Relaxed structures from a DFT study of Si on Al's site next to interstitial O in Al2O3 (R-3c)

They can include metastable forms and reference structures, such as a clean host or a free molecule. Learned potentials proposed many of the starting structures, and made any amorphous part.

A periodic cell (Al75O115Si, charge -1), relaxed in DD-r2SCAN (32.2% exact exchange):
191
Lattice="4.7188 10.8976 -4.2966 7.0782 -9.5354 -4.2966 -11.797 -1.3622 -4.2966" pbc="T T T"
O -0.697 -1.482 -11.79
O 1.625 0.111 -11.807
O -0.897 1.364 -11.809
Al -0.005 0.006 -10.904
Al 0.021 -2.738 -10.515
Al -2.344 1.361 -10.501
Al 2.335 1.351 -10.509
O -3.791 -4.065 -9.651
O 0.939 -4.1 -9.675
O -1.608 -2.821 -9.653
O 0.871 -1.34 -9.702
O 5.461 -1.263 -9.676
O -3.995 -1.248 -9.657
O 3.256 -0.111 -9.689
O -1.438 -0.021 -9.704
O -3.998 1.25 -9.661
O 5.419 1.224 -9.67
O 3.079 2.811 -9.666
O -1.656 2.881 -9.715
O -3.819 4.101 -9.667
O 0.912 4.086 -9.671
O -1.648 5.361 -9.677
O -1.614 -5.307 -9.642
O 3.088 -2.771 -9.649
O 0.741 1.232 -9.593
Si 2.372 -1.412 -8.887
Al -4.708 -5.443 -8.822
Al 0.014 -5.447 -8.819
Al 7.099 -1.372 -8.828
Al -2.319 -1.326 -8.834
Al -4.722 2.726 -8.837
Al 4.715 2.711 -8.832
Al -0.048 2.756 -8.812
Al -2.363 6.818 -8.844
Al -4.735 -8.157 -8.446
Al 2.38 -4.14 -8.353
Al -4.721 -0.005 -8.352
Al 4.749 -0.032 -8.366
Al -2.361 4.094 -8.36
Al 2.347 4.08 -8.353
Al -4.729 8.18 -8.365
Al -2.349 -4.067 -8.342
Al 9.453 0.005 -8.334
Al 0.074 0.158 -8.016
O 1.857 -0.295 -7.742
O -0.963 1.586 -7.704
O 1.679 -2.637 -7.58
O 3.846 -1.436 -7.579
O -0.922 -9.554 -7.495
O -3.095 -8.294 -7.521
O -5.438 -6.678 -7.518
O -0.725 -6.698 -7.504
O 1.449 -5.464 -7.516
O -3.259 -5.424 -7.497
O -5.439 -4.18 -7.528
O -0.704 -4.19 -7.516
O 4.019 -4.222 -7.529
O -3.06 -2.597 -7.511
O 6.38 -2.624 -7.515
O -5.64 -1.365 -7.522
O -0.869 -1.331 -7.503
O 8.533 -1.349 -7.504
O -3.093 -0.114 -7.511
O 6.361 -0.118 -7.514
O 3.998 1.439 -7.54
O -5.448 1.468 -7.518
O 8.705 1.471 -7.512
O 1.444 2.735 -7.517
O 6.152 2.709 -7.522
O -3.322 2.757 -7.518
O -5.445 3.982 -7.526
O -0.733 4.015 -7.537
O 3.987 3.955 -7.514
O 8.694 3.968 -7.507
O -7.788 5.567 -7.513
O -3.086 5.571 -7.507
O 1.644 5.561 -7.523
O -5.612 6.791 -7.543
O -0.909 6.808 -7.52
O -3.082 8.055 -7.532
Al 2.362 1.3 -6.763
Al -7.075 -6.815 -6.698
Al -2.376 -6.819 -6.684
Al 2.366 -6.825 -6.671
Al 4.752 -2.768 -6.69
Al -4.712 -2.718 -6.686
Al 0.013 -2.731 -6.678
Al 9.45 -2.701 -6.673
Al -7.079 1.383 -6.67
Al -2.408 1.396 -6.692
Al 7.082 1.365 -6.676
Al -4.725 5.435 -6.71
Al 0.01 5.42 -6.683
Al 4.719 5.44 -6.689
Al -2.356 9.514 -6.703
O 0.65 0.804 -6.323
Al 2.354 -9.554 -6.205
Al -0.004 -5.462 -6.199
Al 4.761 -5.498 -6.196
Al -4.725 -5.45 -6.209
Al -7.08 -1.36 -6.209
Al -2.359 -1.353 -6.197
Al 2.392 -1.4 -6.221
Al 7.086 -1.356 -6.196
Al -4.731 2.732 -6.211
Al 4.694 2.716 -6.201
Al -2.323 6.805 -6.227
Al 2.362 6.803 -6.208
Al 7.078 6.813 -6.216
Al 0.064 2.611 -6.063
Al -9.431 2.768 -6.11
O 3.075 -8.081 -5.369
O 0.91 -6.825 -5.366
O -1.634 -5.571 -5.364
O 3.085 -5.571 -5.376
O -8.714 -3.97 -5.384
O -3.996 -3.976 -5.371
O 0.734 -3.994 -5.387
O 5.454 -3.979 -5.382
O -6.167 -2.723 -5.378
O -1.442 -2.73 -5.378
O 3.285 -2.745 -5.389
O -8.716 -1.467 -5.371
O -4.002 -1.478 -5.372
O 0.757 -1.53 -5.384
O 5.429 -1.468 -5.384
O -6.36 0.105 -5.365
O -1.665 0.116 -5.359
O 3.034 0.113 -5.398
O -3.836 1.362 -5.368
O 5.614 1.358 -5.373
O -6.342 2.621 -5.354
O -1.673 2.604 -5.386
O 3.029 2.586 -5.368
O -3.988 4.221 -5.378
O 0.752 4.235 -5.366
O 5.441 4.188 -5.385
O 3.286 5.448 -5.373
O -1.444 5.451 -5.364
O 0.73 6.708 -5.373
O 5.443 6.701 -5.378
O 3.079 8.262 -5.356
O 0.903 9.522 -5.368
O 5.599 -6.803 -5.31
O 7.824 -5.514 -5.317
O -8.487 1.379 -5.313
Al 0.071 0.098 -4.694
Al 4.728 -8.181 -4.527
Al -2.354 -4.091 -4.534
Al 2.362 -4.104 -4.54
Al -9.459 0.007 -4.54
Al -4.736 -0.012 -4.532
Al 4.692 0.003 -4.539
O 0.619 1.876 -4.467
Al -2.341 4.069 -4.538
Al 2.392 4.11 -4.482
Al 4.719 8.177 -4.537
Al 2.361 -6.826 -4.056
Al -4.713 -2.735 -4.061
Al 0 -2.709 -4.055
Al 4.723 -2.726 -4.066
Al 0.029 5.447 -4.062
Al 4.733 5.466 -4.067
Al -2.399 1.325 -4.039
Al -7.086 1.354 -4.039
Al 2.346 1.434 -3.968
O 1.634 -5.348 -3.229
O -0.907 -4.097 -3.231
O 3.806 -4.089 -3.236
O -3.081 -2.843 -3.224
O 1.642 -2.847 -3.229
O -5.457 -1.27 -3.23
O -0.732 -1.289 -3.21
O 3.986 -1.249 -3.239
O -3.322 -0.036 -3.222
O 1.445 -0.022 -3.236
O -5.457 1.241 -3.208
O 4 1.256 -3.215
O -3.1 2.832 -3.231
O -0.879 4.048 -3.243
O 3.878 4.134 -3.213
O 1.658 5.385 -3.211
O -0.963 1.155 -3.016
O 1.857 2.959 -3.041
Al 0.1 2.58 -2.716
Al -2.359 -1.372 -2.38
Al 2.346 -1.363 -2.395
Al -0.048 -0.025 -1.931
O 0.912 -1.365 -1.075
O 0.737 1.474 -1.138
O -1.652 -0.163 -1.016

A periodic cell (Al75O115Si, charge -3), relaxed in DD-r2SCAN (32.2% exact exchange):
191
Lattice="4.7188 10.8976 -4.2966 7.0782 -9.5354 -4.2966 -11.797 -1.3622 -4.2966" pbc="T T T"
O -0.723 -1.494 -11.799
O 1.647 0.087 -11.788
O -0.919 1.328 -11.812
Al -0.004 -0.026 -10.976
Al 0.016 -2.765 -10.459
Al 2.301 1.336 -10.498
Al -2.347 1.353 -10.488
O -1.679 -5.319 -9.721
O -3.803 -4.073 -9.663
O -3.98 -1.256 -9.671
O 0.715 -1.255 -9.66
O 5.439 -1.29 -9.655
O -1.459 -0.017 -9.656
O 3.275 0.004 -9.675
O -3.978 1.243 -9.663
O 0.672 1.232 -9.65
O -3.796 4.087 -9.667
O 0.854 4.127 -9.66
O 0.914 -4.137 -9.577
O -1.624 -2.841 -9.643
O 3.074 -2.823 -9.641
O 5.506 1.157 -9.621
O -1.632 2.831 -9.648
O 2.862 2.786 -9.574
O -1.643 5.34 -9.646
Al 4.723 2.843 -9.148
Al -0.095 -5.664 -8.918
Al -4.702 -5.444 -8.825
Al -2.366 -1.372 -8.817
Al 7.077 -1.369 -8.83
Al 2.357 -1.321 -8.824
Al -4.731 2.718 -8.843
Al -0.012 2.733 -8.816
Al -2.368 6.813 -8.823
Al -4.73 -8.205 -8.366
Al -4.733 0.003 -8.364
Al 9.45 -0.012 -8.351
Al -2.379 4.087 -8.351
Al -2.33 -4.102 -8.344
Al 2.4 -3.993 -8.26
Al -0.016 0.011 -8.347
Al 4.73 0.039 -8.341
Al 2.357 4.075 -8.347
Al -4.72 8.174 -8.343
O -1.214 -6.921 -7.869
O 0.865 -6.38 -7.574
O 4.147 -4.133 -7.569
O -5.616 -1.405 -7.582
O -5.432 1.467 -7.571
O -5.415 4.003 -7.564
O 4.01 3.995 -7.57
O -0.889 -9.499 -7.498
O -3.178 -8.355 -7.482
O -5.452 -6.708 -7.524
O -3.318 -5.419 -7.51
O -5.451 -4.19 -7.515
O -0.683 -4.238 -7.491
O -3.073 -2.623 -7.52
O 6.39 -2.607 -7.523
O 1.605 -2.482 -7.524
O 8.544 -1.368 -7.515
O -0.928 -1.349 -7.51
O 3.811 -1.333 -7.518
O -3.094 -0.113 -7.508
O 1.63 -0.054 -7.531
O 6.375 -0.126 -7.51
O 8.722 1.449 -7.516
O -0.748 1.472 -7.503
O 3.986 1.471 -7.523
O -3.273 2.728 -7.504
O 1.401 2.746 -7.493
O 6.203 2.723 -7.514
O -0.745 3.977 -7.51
O -7.789 5.545 -7.505
O -3.089 5.554 -7.486
O 1.639 5.557 -7.539
O -5.631 6.798 -7.476
O -0.914 6.794 -7.528
O -3.081 8.057 -7.506
O 8.756 3.934 -7.448
Si 0.027 -7.897 -7.232
Al -7.081 -6.802 -6.674
Al -2.486 -6.832 -6.672
O 1.989 -4.77 -6.746
Al -4.72 -2.72 -6.693
Al 4.754 -2.687 -6.688
Al 9.436 -2.736 -6.686
Al -2.382 1.366 -6.661
Al 2.365 1.392 -6.694
Al 7.084 1.364 -6.688
Al 0.002 5.445 -6.692
Al 4.743 5.456 -6.697
Al -2.337 9.519 -6.672
Al 2.41 -6.597 -6.587
Al -0.022 -2.683 -6.648
Al -7.098 1.318 -6.581
Al -4.729 5.423 -6.632
Al -9.448 2.7 -6.257
Al 4.731 2.72 -6.314
Al 7.089 6.844 -6.273
Al 2.402 -9.552 -6.205
Al -4.756 -5.42 -6.208
Al 4.824 -5.434 -6.191
Al 0.158 -5.321 -6.18
Al -7.079 -1.383 -6.241
Al 7.093 -1.357 -6.204
Al -2.387 -1.345 -6.193
Al 2.346 -1.327 -6.21
Al -4.748 2.712 -6.231
Al -0.016 2.727 -6.196
Al -2.364 6.799 -6.198
Al 2.367 6.81 -6.219
O -8.65 1.272 -5.612
O -6.386 2.655 -5.613
O -6.321 0.017 -5.512
O 3.098 -8.072 -5.361
O 5.676 -6.846 -5.372
O -1.597 -5.588 -5.416
O 7.801 -5.56 -5.376
O -3.986 -3.977 -5.371
O 5.486 -3.945 -5.372
O -6.166 -2.756 -5.39
O -1.486 -2.686 -5.368
O 3.281 -2.711 -5.392
O -8.707 -1.485 -5.36
O -4.012 -1.48 -5.376
O 5.442 -1.466 -5.387
O 0.71 -1.413 -5.362
O -1.653 0.121 -5.361
O 3.073 0.114 -5.379
O -3.826 1.361 -5.356
O 0.903 1.37 -5.373
O 5.642 1.357 -5.408
O -1.65 2.62 -5.354
O 3.084 2.62 -5.418
O 0.722 4.211 -5.391
O 5.443 4.197 -5.408
O -1.431 5.44 -5.383
O 3.271 5.453 -5.396
O 0.729 6.704 -5.384
O 5.442 6.709 -5.369
O 3.094 8.275 -5.363
O 0.934 9.512 -5.364
O -8.719 -3.974 -5.341
O -4.019 4.19 -5.316
O 1.11 -6.546 -5.165
O 3.385 -5.631 -5.151
O 0.6 -3.842 -5.23
Al 2.354 -4.177 -4.834
Al -2.328 -4.098 -4.557
Al -4.838 -0.011 -4.569
Al 4.721 0.015 -4.555
Al -9.355 0.067 -4.563
Al 2.374 4.082 -4.563
Al 4.716 -8.186 -4.528
Al -0.012 0.033 -4.522
Al -2.363 4.099 -4.522
Al 4.73 8.155 -4.511
Al -4.708 -2.744 -4.07
Al 4.701 -2.732 -4.05
Al 2.371 1.372 -4.067
Al 0.006 5.444 -4.07
Al 4.725 5.426 -4.069
Al 2.422 -6.796 -3.954
Al 0.021 -2.684 -3.985
Al -2.408 1.357 -4.039
O 4.007 1.224 -3.287
O 1.585 2.844 -3.308
O 3.774 4.083 -3.29
O 1.679 -5.284 -3.186
O -0.925 -4.075 -3.208
O 3.845 -4.053 -3.179
O -3.075 -2.843 -3.221
O 1.635 -2.769 -3.175
O -5.44 -1.334 -3.222
O 3.99 -1.256 -3.229
O -0.725 -1.236 -3.198
O -3.256 -0.026 -3.208
O 1.441 0.022 -3.209
O -5.427 1.064 -3.205
O -0.744 1.249 -3.22
O -3.083 2.869 -3.202
O -0.88 4.069 -3.219
O 1.625 5.348 -3.243
Al -2.357 -1.372 -2.379
Al 2.363 -1.342 -2.368
Al 0.025 2.696 -2.39
Al 0.006 -0.001 -1.888
O -1.63 -0.123 -1.059
O 0.731 1.455 -1.073
O 0.907 -1.357 -1.037

A periodic cell (Al75O115Si, charge +1), relaxed in r2SCAN:
191
Lattice="4.7594 10.9914 -4.332 7.1392 -9.6175 -4.332 -11.8986 -1.3739 -4.332" pbc="T T T"
O -0.737 -1.476 -11.911
O 1.647 0.122 -11.916
O -0.923 1.384 -11.907
Al 0.002 0.01 -11.075
Al -0.03 -2.72 -10.591
Al -2.373 1.374 -10.594
Al 2.376 1.376 -10.585
O 0.908 -4.066 -9.751
O 3.113 -2.833 -9.752
O 0.729 -1.25 -9.751
O 0.728 1.27 -9.751
O 3.111 2.859 -9.752
O -1.682 -5.361 -9.749
O -3.855 -4.113 -9.741
O -1.668 -2.849 -9.748
O -4.037 -1.253 -9.74
O 5.487 -1.268 -9.738
O -1.457 0.005 -9.748
O 3.299 0.004 -9.742
O 5.485 1.245 -9.719
O -4.024 1.268 -9.738
O -1.677 2.857 -9.716
O -3.845 4.129 -9.743
O 0.917 4.119 -9.748
O -1.658 5.384 -9.747
Al -4.772 2.746 -9.009
Al -4.768 -5.491 -8.907
Al -0.036 -5.437 -8.914
Al -2.381 -1.368 -8.906
Al 2.378 -1.36 -8.902
Al 7.135 -1.386 -8.894
Al 4.759 2.747 -8.907
Al 0 2.752 -8.909
Al -2.386 6.88 -8.913
Al -4.758 -8.239 -8.418
Al -2.402 -4.111 -8.42
Al 2.355 -4.103 -8.427
Al -4.75 0.01 -8.417
Al 0.008 -0.01 -8.433
Al 4.758 -0.001 -8.409
Al 9.509 0 -8.411
Al -2.388 4.143 -8.42
Al 2.378 4.117 -8.427
Al -4.757 8.27 -8.435
O -0.929 -9.629 -7.573
O -3.104 -8.347 -7.585
O -5.492 -6.76 -7.577
O -0.72 -6.756 -7.604
O -3.307 -5.494 -7.581
O 1.461 -5.51 -7.616
O 4.013 -4.258 -7.615
O -5.494 -4.231 -7.579
O -0.735 -4.23 -7.586
O -3.114 -2.629 -7.573
O 1.651 -2.632 -7.584
O 6.399 -2.643 -7.582
O -0.917 -1.382 -7.59
O 3.837 -1.378 -7.578
O 8.587 -1.374 -7.574
O -5.673 -1.345 -7.562
O -3.091 -0.102 -7.596
O 1.652 -0.11 -7.579
O 6.403 -0.114 -7.565
O -0.711 1.488 -7.597
O 4.03 1.486 -7.572
O 8.788 1.489 -7.572
O -5.496 1.586 -7.567
O 1.456 2.75 -7.58
O 6.219 2.75 -7.573
O -0.746 4.002 -7.575
O 4.029 4.008 -7.587
O 8.788 4.015 -7.573
O -5.493 4.078 -7.611
O -7.878 5.618 -7.583
O -3.119 5.628 -7.596
O 1.647 5.598 -7.583
O -5.694 6.908 -7.598
O -0.926 6.856 -7.579
O -3.111 8.137 -7.582
O -3.39 2.766 -7.494
Al 2.379 -6.89 -6.756
Al -2.306 1.36 -6.774
Al 4.756 5.497 -6.764
Al -7.14 -6.863 -6.745
Al -2.379 -6.864 -6.745
Al 4.753 -2.762 -6.748
Al -4.763 -2.748 -6.731
Al 0.006 -2.749 -6.74
Al 9.502 -2.742 -6.738
Al -7.177 1.4 -6.741
Al 2.379 1.374 -6.739
Al 7.136 1.369 -6.74
Al -0.002 5.486 -6.739
Al -4.755 5.625 -6.745
Al -2.387 9.608 -6.721
Si -4.916 2.977 -6.429
Al -4.762 -5.499 -6.257
Al 0.006 -5.502 -6.262
Al 4.762 -5.509 -6.265
Al -7.138 -1.359 -6.252
Al 2.393 -1.376 -6.256
Al 0.012 2.747 -6.251
Al 4.747 2.746 -6.264
Al -9.53 2.768 -6.259
Al -2.364 6.875 -6.256
Al 2.368 6.866 -6.26
Al 7.132 6.884 -6.27
Al 2.382 -9.629 -6.202
Al -2.365 -1.394 -6.248
Al 7.129 -1.369 -6.248
O -6.487 2.834 -5.598
O -4.091 4.286 -5.53
O 3.114 -8.133 -5.4
O 0.923 -6.871 -5.417
O 5.683 -6.874 -5.415
O -1.648 -5.614 -5.425
O 3.111 -5.615 -5.432
O 7.865 -5.602 -5.413
O -8.792 -4.002 -5.423
O -4.032 -4.027 -5.409
O 0.736 -4.023 -5.426
O 5.483 -4.016 -5.426
O -1.448 -2.763 -5.415
O 3.307 -2.756 -5.423
O -6.22 -2.742 -5.414
O -8.786 -1.471 -5.415
O -4.026 -1.524 -5.393
O 0.753 -1.507 -5.414
O 5.486 -1.482 -5.408
O -6.406 0.145 -5.399
O -1.559 0.059 -5.422
O 3.116 0.115 -5.413
O -3.544 1.008 -5.398
O -8.581 1.397 -5.409
O 0.93 1.374 -5.413
O 5.686 1.398 -5.39
O -1.66 2.611 -5.424
O 3.105 2.64 -5.417
O 0.72 4.229 -5.414
O 5.475 4.245 -5.427
O -1.477 5.477 -5.421
O 3.289 5.497 -5.426
O 0.717 6.749 -5.415
O 5.482 6.763 -5.417
O 3.105 8.349 -5.412
O 0.92 9.605 -5.389
O -4.557 1.962 -5.182
Al 4.765 -8.244 -4.569
Al -2.374 -4.134 -4.578
Al 2.385 -4.129 -4.586
Al -9.522 0.01 -4.572
Al 0.055 -0.031 -4.573
Al 4.763 0.005 -4.571
Al -2.4 4.096 -4.591
Al 2.366 4.121 -4.577
Al 4.756 8.259 -4.581
Al -4.796 -0.097 -4.494
Al 2.382 -6.872 -4.099
Al -4.75 -2.787 -4.083
Al 0.003 -2.757 -4.091
Al 4.758 -2.743 -4.094
Al -7.155 1.349 -4.051
Al 2.388 1.382 -4.091
Al -0.016 5.489 -4.089
Al 4.703 5.521 -4.127
Al -2.286 1.314 -4.018
O 1.654 -5.386 -3.252
O -0.922 -4.128 -3.257
O 3.837 -4.121 -3.253
O 1.655 -2.862 -3.253
O 1.477 -0.003 -3.253
O -3.096 2.823 -3.267
O -0.929 4.108 -3.255
O 3.814 4.135 -3.281
O 1.636 5.389 -3.25
O -3.104 -2.872 -3.24
O -5.491 -1.302 -3.229
O -0.716 -1.272 -3.239
O 4.038 -1.252 -3.249
O -3.297 -0.021 -3.192
O -5.538 1.205 -3.164
O -0.682 1.252 -3.227
O 4.038 1.279 -3.243
O 1.654 2.862 -3.243
Al -2.368 -1.394 -2.388
Al 2.388 -1.373 -2.415
Al 0.013 2.756 -2.395
Al 0.01 -0.001 -1.915
O 0.928 -1.367 -1.087
O -1.643 -0.114 -1.071
O 0.736 1.491 -1.077

A periodic cell (Al75O115Si, charge -1), relaxed in r2SCAN:
191
Lattice="4.7594 10.9914 -4.332 7.1392 -9.6175 -4.332 -11.8986 -1.3739 -4.332" pbc="T T T"
O -0.703 -1.496 -11.888
O 1.638 0.112 -11.905
O -0.906 1.377 -11.907
Al -0.007 0.007 -10.997
Al 0.02 -2.763 -10.601
Al -2.365 1.374 -10.586
Al 2.355 1.364 -10.595
O 0.947 -4.136 -9.755
O 0.875 -1.352 -9.784
O 5.508 -1.274 -9.755
O 3.284 -0.11 -9.77
O -1.452 -0.023 -9.787
O -1.671 2.906 -9.796
O 0.92 4.121 -9.75
O -1.662 5.408 -9.756
O -1.628 -5.353 -9.721
O -3.823 -4.1 -9.73
O -1.622 -2.846 -9.733
O 3.115 -2.795 -9.728
O -4.03 -1.258 -9.737
O 0.746 1.242 -9.674
O 5.466 1.234 -9.749
O -4.033 1.261 -9.74
O 3.105 2.835 -9.746
O -3.852 4.137 -9.746
Si 2.388 -1.423 -8.968
Al -4.749 -5.49 -8.896
Al 0.014 -5.494 -8.893
Al 7.161 -1.383 -8.902
Al -2.338 -1.337 -8.909
Al -4.762 2.749 -8.912
Al 4.756 2.734 -8.906
Al -0.049 2.779 -8.885
Al -2.383 6.877 -8.919
Al -4.776 -8.227 -8.514
Al 2.4 -4.176 -8.419
Al -2.369 -4.102 -8.409
Al -4.761 -0.005 -8.418
Al 4.79 -0.034 -8.431
Al 9.535 0.005 -8.401
Al -2.382 4.131 -8.427
Al 2.367 4.115 -8.421
Al -4.77 8.251 -8.432
Al 0.073 0.158 -8.082
O 1.87 -0.301 -7.807
O -0.974 1.597 -7.772
O -0.93 -9.636 -7.556
O -3.122 -8.365 -7.583
O -0.731 -6.756 -7.566
O -5.485 -6.735 -7.579
O -3.287 -5.47 -7.557
O 1.462 -5.512 -7.578
O 4.054 -4.259 -7.591
O -5.486 -4.216 -7.589
O -0.711 -4.227 -7.578
O 1.693 -2.664 -7.64
O -3.086 -2.619 -7.572
O 6.436 -2.646 -7.577
O -5.688 -1.376 -7.584
O 3.883 -1.447 -7.635
O 8.607 -1.36 -7.566
O -0.877 -1.343 -7.566
O -3.119 -0.115 -7.572
O 6.416 -0.119 -7.575
O -5.495 1.481 -7.579
O 4.032 1.451 -7.602
O 8.779 1.484 -7.575
O 6.205 2.732 -7.584
O -3.35 2.781 -7.579
O 1.457 2.759 -7.579
O -5.492 4.016 -7.589
O -0.739 4.048 -7.599
O 4.022 3.989 -7.576
O 8.767 4.002 -7.568
O -7.856 5.614 -7.575
O -3.113 5.62 -7.568
O 1.658 5.609 -7.585
O -5.66 6.849 -7.606
O -0.917 6.867 -7.581
O -3.108 8.124 -7.594
Al -7.136 -6.874 -6.755
Al 2.384 1.312 -6.82
Al -4.766 5.481 -6.768
Al -2.376 9.596 -6.76
Al -2.397 -6.877 -6.741
Al 2.386 -6.883 -6.729
Al 0.013 -2.755 -6.734
Al 4.794 -2.793 -6.746
Al -4.752 -2.741 -6.743
Al 9.531 -2.725 -6.73
Al -7.139 1.395 -6.727
Al -2.428 1.409 -6.749
Al 7.143 1.376 -6.733
Al 0.01 5.466 -6.74
Al 4.76 5.487 -6.746
O 0.657 0.814 -6.378
Al 2.375 -9.637 -6.254
Al -4.766 -5.497 -6.258
Al -7.14 -1.372 -6.258
Al 2.416 -1.415 -6.272
Al 4.735 2.74 -6.25
Al -4.771 2.755 -6.26
Al -2.342 6.864 -6.276
Al 2.382 6.862 -6.258
Al 7.139 6.872 -6.265
Al -0.004 -5.51 -6.248
Al 4.802 -5.546 -6.244
Al -2.38 -1.365 -6.246
Al 7.147 -1.367 -6.245
Al -9.514 2.791 -6.157
Al 0.066 2.636 -6.108
O 3.101 -8.151 -5.413
O 0.917 -6.884 -5.41
O -1.648 -5.619 -5.408
O 3.111 -5.619 -5.42
O 7.891 -5.561 -5.359
O -8.789 -4.004 -5.429
O -4.031 -4.009 -5.415
O 0.74 -4.029 -5.431
O 5.501 -4.013 -5.427
O -1.454 -2.753 -5.422
O 3.314 -2.77 -5.432
O -6.22 -2.746 -5.422
O -8.791 -1.48 -5.414
O -4.037 -1.49 -5.416
O 0.764 -1.544 -5.429
O 5.477 -1.481 -5.427
O -6.414 0.107 -5.41
O -1.678 0.116 -5.403
O 3.061 0.114 -5.444
O -8.56 1.39 -5.356
O -3.867 1.374 -5.412
O 5.662 1.37 -5.417
O -6.397 2.643 -5.399
O -1.687 2.627 -5.43
O 3.056 2.608 -5.411
O 5.489 4.225 -5.429
O -4.023 4.258 -5.422
O 0.759 4.271 -5.41
O -1.457 5.498 -5.409
O 3.315 5.495 -5.417
O 0.736 6.765 -5.418
O 5.49 6.758 -5.422
O 3.105 8.333 -5.401
O 0.911 9.604 -5.413
O 5.645 -6.86 -5.349
Al 0.074 0.096 -4.739
Al 4.768 -8.252 -4.566
Al -2.374 -4.126 -4.573
Al 2.382 -4.14 -4.579
Al -9.541 0.007 -4.58
Al -4.776 -0.012 -4.572
Al 4.732 0.003 -4.579
Al -2.362 4.104 -4.577
Al 4.76 8.247 -4.578
O 0.623 1.888 -4.502
Al 2.414 4.147 -4.52
Al 2.381 -6.885 -4.087
Al -4.754 -2.758 -4.093
Al 0 -2.732 -4.086
Al 4.763 -2.75 -4.097
Al -2.418 1.336 -4.07
Al -7.148 1.366 -4.07
Al 0.03 5.494 -4.093
Al 4.775 5.513 -4.099
Al 2.367 1.446 -3.998
O 1.648 -5.394 -3.256
O -0.915 -4.132 -3.258
O 3.839 -4.124 -3.262
O -3.108 -2.867 -3.25
O 1.656 -2.872 -3.255
O -5.504 -1.281 -3.257
O 4.021 -1.26 -3.265
O 1.459 -0.023 -3.262
O -3.126 2.857 -3.258
O -0.887 4.084 -3.269
O -0.738 -1.299 -3.236
O -3.351 -0.036 -3.248
O -5.504 1.251 -3.235
O 4.034 1.267 -3.241
O 3.912 4.169 -3.241
O 1.673 5.431 -3.237
O 1.872 2.986 -3.066
O -0.974 1.168 -3.034
Al 0.1 2.603 -2.74
Al -2.38 -1.384 -2.401
Al 2.367 -1.375 -2.416
Al -0.049 -0.024 -1.946
O 0.92 -1.376 -1.084
O 0.742 1.487 -1.146
O -1.667 -0.165 -1.023
